Relaxed structures: I4/m Ga2Te5(121) on F-43m ZnS(110)

2 cells of Ga2Te5(121) on 7 of ZnS(110), with [1-11] along [1-1-2]; the film is strained by +3.8% and −0.9% in the plane and −0.8% along its normal. The learned potential PET-MAD placed the film on the substrate, for up to three pairs of terminations. DFT then relaxed up to 6 Å on each side of the interface, with the rest of the substrate held and the rest of the film rigid, and the same atoms of each slab alone.

The interface (28 Ga, 70 S, 70 Te and 70 Zn atoms), relaxed in r2SCAN+rVV10:
238
Lattice="3.7975 5.3705 0 -18.9875 10.7409 0 0 0 53.76" pbc="T T F"
S -3.799 4.121 7.042
S -0.002 4.121 7.042
S -15.192 9.491 7.042
S -11.394 9.491 7.042
S -7.597 9.491 7.042
S -3.799 9.491 7.042
S -15.192 14.861 7.042
Zn -1.902 3.067 7.607
Zn 1.896 3.067 7.607
Zn -13.294 8.438 7.607
Zn -9.497 8.438 7.607
Zn -5.699 8.438 7.607
Zn -1.902 8.438 7.607
Zn -13.294 13.809 7.607
Zn -7.593 5.366 8.982
Zn -3.796 5.366 8.982
Zn 0.002 5.366 8.982
Zn -15.188 10.737 8.982
Zn -11.391 10.737 8.982
Zn -7.593 10.737 8.982
Zn -15.188 16.107 8.982
S -1.898 1.343 9.084
S -9.493 6.714 9.084
S -5.695 6.714 9.084
S -1.898 6.714 9.084
S -17.088 12.084 9.084
S -13.29 12.084 9.084
S -9.493 12.084 9.084
S -3.796 4.047 10.941
S 0.001 4.047 10.941
S -15.189 9.418 10.941
S -11.391 9.418 10.941
S -7.594 9.418 10.941
S -3.796 9.418 10.941
S -15.189 14.788 10.941
Zn -1.898 2.696 10.99
Zn 1.9 2.696 10.99
Zn -13.29 8.066 10.99
Zn -9.493 8.066 10.99
Zn -5.695 8.066 10.99
Zn -1.898 8.066 10.99
Zn -13.29 13.437 10.99
Zn 0 0 12.861
S -1.899 1.343 12.861
Zn -7.595 5.37 12.861
Zn -3.797 5.37 12.861
Zn 0 5.37 12.861
S -9.494 6.713 12.861
S -5.696 6.713 12.861
S -1.899 6.713 12.861
Zn -15.19 10.741 12.861
Zn -11.392 10.741 12.861
Zn -7.595 10.741 12.861
S -17.089 12.084 12.861
S -13.291 12.084 12.861
S -9.494 12.084 12.861
Zn -1.899 2.685 14.759
Zn 1.899 2.685 14.759
S -3.797 4.028 14.759
S 0 4.028 14.759
Zn -13.291 8.056 14.759
Zn -9.494 8.056 14.759
Zn -5.696 8.056 14.759
Zn -1.899 8.056 14.759
S -15.19 9.398 14.759
S -11.393 9.398 14.759
S -7.595 9.398 14.759
S -3.797 9.398 14.759
Zn -13.291 13.426 14.759
S -15.19 14.769 14.759
Zn 0 0 16.658
S -1.899 1.343 16.658
Zn -7.595 5.37 16.658
Zn -3.797 5.37 16.658
Zn 0 5.37 16.658
S -9.494 6.713 16.658
S -5.696 6.713 16.658
S -1.899 6.713 16.658
Zn -15.19 10.741 16.658
Zn -11.392 10.741 16.658
Zn -7.595 10.741 16.658
S -17.089 12.084 16.658
S -13.291 12.084 16.658
S -9.494 12.084 16.658
Zn -1.899 2.685 18.557
Zn 1.899 2.685 18.557
S -3.797 4.028 18.557
S 0 4.028 18.557
Zn -13.291 8.056 18.557
Zn -9.494 8.056 18.557
Zn -5.696 8.056 18.557
Zn -1.899 8.056 18.557
S -15.19 9.398 18.557
S -11.393 9.398 18.557
S -7.595 9.398 18.557
S -3.797 9.398 18.557
Zn -13.291 13.426 18.557
S -15.19 14.769 18.557
Zn -0.001 0.04 20.431
Zn -3.81 5.372 20.445
S -1.908 6.716 20.442
Zn -11.374 10.748 20.417
Zn -15.195 10.761 20.402
S -13.285 12.066 20.398
S -9.477 12.078 20.447
S -1.896 1.381 20.489
Zn -7.597 5.33 20.513
Zn 0.003 5.394 20.452
S -9.504 6.683 20.464
S -5.714 6.717 20.501
Zn -7.601 10.699 20.494
S -17.08 12.107 20.451
S -15.194 9.362 22.249
S -11.406 9.405 22.32
Zn -13.318 13.439 22.256
S -15.165 14.805 22.321
Zn -1.818 2.742 22.399
S -3.782 3.998 22.353
S 0.063 4.074 22.37
Zn -13.277 8.034 22.367
Zn -9.542 8.033 22.358
Zn -1.892 8.025 22.377
S -7.653 9.355 22.418
S -3.822 9.356 22.444
Zn -17.058 13.454 22.352
Zn -5.745 8.009 22.48
Zn -15.179 11.021 23.756
Zn -11.422 11.157 23.756
Zn -3.805 5.707 23.863
S -9.697 6.604 24.194
S -1.824 6.707 24.244
Zn -18.737 10.747 24.182
S -13.349 12.205 24.167
S -1.735 1.325 24.284
Zn -7.653 5.355 24.339
Zn 0.044 5.388 24.298
Zn -7.936 10.711 24.291
S -16.993 12.221 24.283
S -9.588 12.274 24.334
S -5.749 6.71 24.416
Ga -0.832 1.818 26.415
Ga -9.476 7.19 26.448
Te 0.57 4.046 26.559
Te -8.336 9.534 26.733
Te -14.739 15.629 26.941
Te -8.321 4.862 26.96
Te -15.753 11.125 27.157
Te -12.331 12.141 27.194
Te -2.772 6.989 27.314
Te -5.579 5.79 27.48
Te -11.801 7.769 27.644
Te -2.86 2.545 27.897
Ga -10.706 10.19 27.89
Ga -1.478 4.819 28.058
Te -14.808 10.079 29.598
Ga -11.997 12.913 29.606
Ga -2.498 7.63 29.79
Te -5.084 4.668 30.019
Te -8.57 7.436 30.239
Te 0.799 2.05 30.26
Te -11.415 6.513 30.343
Te 1.713 6.497 30.455
Te -10.486 10.903 30.469
Te -1.135 5.496 30.609
Te -4.774 8.336 30.93
Te -14.23 13.629 30.895
Ga -7.388 5.298 31.205
Ga -16.925 10.645 31.171
Ga 1.141 2.833 32.77
Ga -8.352 8.203 32.77
Te 2.369 5.162 33.075
Te -7.125 10.533 33.075
Te -1.226 7.927 33.418
Te -10.72 13.298 33.418
Te -4.116 7.003 33.551
Te -13.61 12.373 33.551
Te -7.015 6.08 33.682
Te -16.509 11.45 33.682
Te -1.12 3.471 34.032
Te -10.614 8.841 34.032
Ga 0.109 5.8 34.332
Ga -9.385 11.17 34.332
Ga -4.744 3.369 35.923
Ga -14.238 8.739 35.923
Te -3.517 5.698 36.228
Te -13.011 11.068 36.228
Te -7.112 8.463 36.57
Te -16.605 13.834 36.57
Te -0.508 2.168 36.704
Te -10.002 7.539 36.704
Te 0.391 6.616 36.835
Te -9.103 11.986 36.835
Te -7.005 4.007 37.184
Te -16.499 9.377 37.184
Ga -5.777 6.336 37.485
Ga -15.271 11.706 37.485
Ga 2.661 3.904 39.076
Ga -6.832 9.275 39.076
Te 0.091 0.863 39.38
Te -9.403 6.234 39.38
Te -3.503 3.628 39.723
Te -12.997 8.999 39.723
Te -2.597 8.075 39.856
Te -12.09 13.445 39.856
Te -5.495 7.152 39.988
Te -14.989 12.522 39.988
Te 0.4 4.542 40.337
Te -9.094 9.913 40.337
Ga -2.169 1.501 40.637
Ga -11.662 6.872 40.637
Ga -3.224 4.44 42.228
Ga -12.718 9.811 42.228
Te -2.05 6.78 42.562
Te -11.544 12.151 42.562
Te -5.629 9.533 42.918
Te -15.122 14.903 42.918
Te 1.075 3.2 42.953
Te -8.419 8.57 42.953
Te -1.919 2.343 43.124
Te -11.413 7.713 43.124
Te -5.47 5.049 43.583
Te -14.964 10.42 43.583
Ga -4.261 7.466 43.891
Ga -13.754 12.836 43.891
Ga -5.493 10.231 45.525
Ga -14.987 15.601 45.525
Te -8.104 7.265 45.659
Te -17.598 12.636 45.659
Ga -1.167 2.399 45.997
Te -4.631 4.03 46.049
Ga -10.661 7.769 45.997
Te -14.125 9.401 46.049
Te -1.936 4.832 46.222
Te -11.43 10.203 46.222
Te -4.04 8.223 46.347
Te -13.534 13.593 46.347
Te 1.766 5.487 46.737
Te -7.728 10.857 46.737

The strained slab of I4/m Ga2Te5(121) alone (28 Ga and 70 Te atoms), relaxed in r2SCAN+rVV10:
98
Lattice="3.7975 5.3705 0 -18.9875 10.7409 0 0 0 33.6" pbc="T T F"
Te 0.952 4.195 6.763
Te -8.539 9.564 6.762
Te -2.695 6.862 7.154
Te -12.189 12.231 7.156
Te -8.577 4.877 7.301
Te -18.073 10.249 7.303
Ga 0.076 1.918 7.487
Te -5.881 5.676 7.484
Ga -9.414 7.287 7.486
Te -15.377 11.05 7.485
Te -2.473 2.431 7.845
Te -11.963 7.8 7.844
Ga -1.274 4.828 7.982
Ga -10.766 10.197 7.981
Ga -2.463 7.597 9.619
Ga -11.957 12.967 9.62
Te -5.085 4.655 9.943
Te -14.58 10.026 9.943
Te 0.875 1.981 10.385
Te -8.618 7.351 10.386
Te 1.685 6.49 10.529
Te -7.808 11.86 10.529
Te -1.099 5.525 10.586
Te -10.592 10.895 10.585
Te -4.69 8.262 10.951
Te -14.184 13.633 10.951
Ga -7.346 5.229 11.295
Ga -16.841 10.6 11.295
Ga 1.151 2.842 12.863
Ga -8.343 8.212 12.863
Te 2.378 5.171 13.167
Te -7.116 10.542 13.167
Te -1.217 7.936 13.51
Te -10.71 13.307 13.51
Te -4.107 7.012 13.644
Te -13.601 12.382 13.644
Te -7.006 6.089 13.775
Te -16.499 11.46 13.775
Te -1.111 3.48 14.124
Te -10.604 8.85 14.124
Ga 0.118 5.809 14.424
Ga -9.376 11.18 14.424
Ga -4.735 3.378 16.015
Ga -14.229 8.748 16.015
Te -3.508 5.707 16.32
Te -13.001 11.078 16.32
Te -7.102 8.472 16.663
Te -16.596 13.843 16.663
Te -0.499 2.177 16.796
Te -9.993 7.548 16.796
Te 0.4 6.625 16.927
Te -9.094 11.995 16.927
Te -6.996 4.016 17.277
Te -16.49 9.386 17.277
Ga -5.768 6.345 17.577
Ga -15.261 11.715 17.577
Ga 2.67 3.914 19.168
Ga -6.823 9.284 19.168
Te 0.1 0.872 19.473
Te -9.393 6.243 19.473
Te -3.494 3.638 19.816
Te -12.988 9.008 19.816
Te -2.587 8.084 19.949
Te -12.081 13.454 19.949
Te -5.486 7.161 20.08
Te -14.98 12.531 20.08
Te 0.409 4.552 20.429
Te -9.084 9.922 20.429
Ga -2.159 1.51 20.73
Ga -11.653 6.881 20.73
Ga -3.215 4.449 22.321
Ga -12.709 9.82 22.321
Te -2.041 6.789 22.655
Te -11.535 12.16 22.655
Te 1.084 3.209 23.046
Te -8.41 8.579 23.046
Te -5.619 9.542 23.011
Te -15.113 14.913 23.011
Te -1.91 2.352 23.217
Te -11.404 7.722 23.217
Te -5.461 5.059 23.676
Te -14.955 10.429 23.676
Ga -4.251 7.475 23.983
Ga -13.745 12.845 23.983
Ga -5.484 10.24 25.617
Ga -14.978 15.611 25.617
Te -8.095 7.275 25.752
Te -17.589 12.645 25.752
Ga -1.158 2.408 26.089
Te -4.622 4.04 26.142
Ga -10.652 7.778 26.089
Te -14.116 9.41 26.142
Te -1.926 4.841 26.314
Te -11.42 10.212 26.314
Te -4.031 8.232 26.439
Te -13.525 13.603 26.439
Te 1.775 5.496 26.829
Te -7.719 10.867 26.829
